Relaxed structures: Ba6GaSb2

One point defect at a time was put into Ba6GaSb2: Ga-on-Sb antisite; Ga interstitial; H interstitial. The perfect cell has 27 atoms. Its lattice was held, and the atoms relaxed.

Ba6GaSb2 (P31m), relaxed in r2SCAN+SOC:
{"group": "P31m", "cell": {"a": 9.131, "c": 5.268}, "sites": [["Ba", "3c", 0, 0.251, 0.5002], ["Ba", "3c", 0, 0.5777, 0], ["Ga", "1a", 0, 0, 0.9999], ["Sb", "2b", "1/3", "2/3", 0.4998]]}

A neutral Ga-on-Sb antisite in Ba6GaSb2 (P31m), 27-atom cell, relaxed in r2SCAN:
{"group": "R3", "cell": {"a": 15.817, "c": 15.809}, "sites": [["Ba", "9b", 0.0795, 0.8297, 0.4996], ["Ba", "9b", 0.08, 0.5807, 0.4999], ["Ba", "9b", 0.0838, 0.8419, 0.1677], ["Ba", "9b", 0.1909, 0.0549, 0.0008], ["Ba", "9b", 0.1913, 0.4725, 0.3324], ["Ba", "9b", 0.1925, 0.0553, 0.3336], ["Ga", "3a", 0, 0, 0.1663], ["Ga", "9b", 0.0015, 0.667, 0.6668], ["Sb", "3a", 0, 0, 0.5031], ["Sb", "3a", 0, 0, 0.8293], ["Sb", "9b", 0.0006, 0.3374, 0.1663]]}

A neutral Ga-on-Sb antisite in Ba6GaSb2 (P31m), 27-atom cell, relaxed in PBEsol:
{"group": "R3", "cell": {"a": 15.529, "c": 15.414}, "sites": [["Ba", "9b", 0.0799, 0.8298, 0.8328], ["Ba", "9b", 0.0805, 0.5811, 0.8331], ["Ba", "9b", 0.0829, 0.8398, 0.5013], ["Ba", "9b", 0.1907, 0.4736, 0.6654], ["Ba", "9b", 0.1907, 0.0527, 0.3336], ["Ba", "9b", 0.1928, 0.0537, 0.6678], ["Ga", "3a", 0, 0, 0.4994], ["Ga", "9b", 0, 0.6683, 0.3335], ["Sb", "3a", 0, 0, 0.1635], ["Sb", "3a", 0, 0, 0.8354], ["Sb", "9b", 0.0008, 0.3364, 0.4997]]}

A neutral Ga interstitial in Ba6GaSb2 (P31m), 27-atom cell, relaxed in r2SCAN:
28
Lattice="4.566 -7.9085 -5.2697 -9.132 0 -5.2697 4.566 7.9085 -5.2697" pbc="T T T"
Ba -2.18 0 -12.907
Ba -1.939 -3.517 -10.608
Ga 8.891 0 -10.576
Ba -1.939 3.517 -10.608
Ga 0.347 -1.224 -10.522
Ba 3.698 0 -10.495
Ga 0.347 1.224 -10.522
Ba -3.406 -5.856 -8.183
Ba -3.406 5.856 -8.183
Ba -2.065 0 -8.074
Sb -4.569 -2.551 -7.988
Sb -4.569 2.551 -7.988
Sb -0.018 -5.335 -7.885
Sb 4.588 -2.62 -7.865
Sb 4.588 2.62 -7.865
Sb -0.018 5.335 -7.885
Ba 1.159 -2.106 -7.59
Ba 1.159 2.106 -7.59
Ba -5.115 0 -5.374
Ba -2.165 -3.607 -5.273
Ba -2.165 3.607 -5.273
Ba 2.591 -4.709 -5.215
Ga -0.029 0 -5.213
Ba 3.799 0 -5.239
Ba 2.591 4.709 -5.215
Ba -2.316 0 -2.719
Ba 1.07 -1.977 -2.648
Ba 1.07 1.977 -2.648

A neutral Ga interstitial in Ba6GaSb2 (P31m), 27-atom cell, relaxed in PBEsol:
28
Lattice="4.4829 -7.7646 -5.1381 -8.9658 0 -5.1381 4.4829 7.7646 -5.1381" pbc="T T T"
Ba -2.142 0 -12.596
Ba -1.939 -3.458 -10.348
Ga 8.768 0 -10.324
Ba -1.939 3.458 -10.348
Ga 0.38 -1.211 -10.248
Ba 3.673 0 -10.228
Ga 0.38 1.211 -10.248
Ba -3.34 -5.747 -8.001
Ba -3.34 5.747 -8.001
Ba -2.059 0 -7.887
Sb -4.492 -2.513 -7.792
Sb -4.492 2.513 -7.792
Sb -0.028 -5.216 -7.688
Sb 4.502 -2.571 -7.671
Sb 4.502 2.571 -7.671
Sb -0.028 5.216 -7.688
Ba 1.143 -2.057 -7.35
Ba 1.143 2.057 -7.35
Ba -5.016 0 -5.237
Ba 2.567 -4.607 -5.089
Ba -2.129 -3.541 -5.138
Ga -0.121 0 -5.077
Ba 3.772 0 -5.114
Ba -2.129 3.541 -5.138
Ba 2.567 4.607 -5.089
Ba 1.049 -1.936 -2.606
Ba -2.3 0 -2.626
Ba 1.049 1.936 -2.606

A neutral H interstitial in Ba6GaSb2 (P31m), 27-atom cell, relaxed in r2SCAN:
28
Lattice="4.566 -7.9085 -5.2697 -9.132 0 -5.2697 4.566 7.9085 -5.2697" pbc="T T T"
Ba 1.106 -2.009 -13.123
Ba -2.293 -0.046 -13.123
Ba 3.883 -0.016 -10.557
Ga 0.061 0.106 -10.573
Ba -1.956 3.355 -10.557
Ba -1.889 -3.272 -10.251
Ba -3.449 -5.973 -7.991
Ba 1.189 2.06 -7.988
Sb 0.072 -5.418 -7.919
Sb 4.562 -2.656 -7.871
Sb -4.728 -2.647 -7.919
H -1.35 -2.338 -7.91
Ba 1.113 -1.935 -7.922
Ba -2.232 -0.003 -7.922
Sb -4.581 2.623 -7.871
Sb 4.581 2.602 -7.922
Sb -0.037 5.268 -7.922
Ba -1.919 -3.324 -5.621
Ba 2.595 -4.589 -5.279
Ba -5.272 -0.048 -5.279
Ga 0.093 0.162 -5.257
Ba 3.772 -0.005 -5.238
Ba -1.891 3.264 -5.238
Ba 2.606 4.514 -5.221
Ga 4.486 7.769 -5.242
Ba 1.031 -1.998 -2.669
Ba -2.246 -0.106 -2.669
Ba 1.162 2.013 -2.469

A neutral H interstitial in Ba6GaSb2 (P31m), 27-atom cell, relaxed in PBEsol:
28
Lattice="4.4829 -7.7646 -5.1381 -8.9658 0 -5.1381 4.4829 7.7646 -5.1381" pbc="T T T"
Ba 1.087 -1.96 -12.802
Ba -2.241 -0.039 -12.802
Ba 3.852 -0.018 -10.29
Ga 0.041 0.07 -10.298
Ba -1.942 3.326 -10.29
Ba -1.868 -3.236 -10.022
Ba -3.39 -5.872 -7.773
Ba 1.157 2.004 -7.787
Sb 0.062 -5.302 -7.721
Sb -4.623 -2.597 -7.721
Sb 4.49 -2.612 -7.673
H -1.34 -2.32 -7.714
Ba 1.096 -1.892 -7.722
Ba -2.187 0.003 -7.722
Sb -4.507 2.583 -7.673
Sb 4.491 2.559 -7.726
Sb -0.029 5.169 -7.726
Ba -1.891 -3.276 -5.447
Ba 2.539 -4.479 -5.146
Ba -5.148 -0.041 -5.146
Ba 3.747 -0.002 -5.111
Ga 0.071 0.123 -5.133
Ba -1.875 3.244 -5.111
Ba 2.548 4.413 -5.101
Ga 4.414 7.645 -5.11
Ba 1.017 -1.953 -2.597
Ba -2.2 -0.096 -2.597
Ba 1.129 1.955 -2.426

A neutral H interstitial in Ba6GaSb2 (P31m), 27-atom cell, relaxed in r2SCAN+SOC:
28
Lattice="4.5653 -7.9073 -5.2681 -9.1306 0 -5.2681 4.5653 7.9073 -5.2681" pbc="T T T"
Ba 1.105 -2.01 -13.119
Ba -2.294 -0.048 -13.119
Ba 3.881 -0.017 -10.555
Ga 0.066 0.114 -10.572
Ba -1.955 3.353 -10.555
Ba -1.889 -3.272 -10.248
Ba -3.446 -5.969 -7.996
Ba 1.19 2.062 -7.988
Sb 0.072 -5.417 -7.917
Sb 4.56 -2.656 -7.866
Sb -4.727 -2.646 -7.917
H -1.349 -2.336 -7.907
Ba 1.115 -1.933 -7.919
Ba -2.231 -0.001 -7.919
Sb -4.58 2.621 -7.866
Sb 4.58 2.601 -7.919
Sb -0.038 5.267 -7.919
Ba -1.922 -3.329 -5.621
Ba 2.594 -4.588 -5.278
Ba -5.27 -0.047 -5.278
Ga 0.098 0.17 -5.254
Ba 3.768 -0.006 -5.235
Ba -1.89 3.26 -5.235
Ba 2.605 4.511 -5.218
Ga 4.48 7.76 -5.241
Ba 1.03 -1.999 -2.669
Ba -2.247 -0.107 -2.669
Ba 1.163 2.015 -2.461
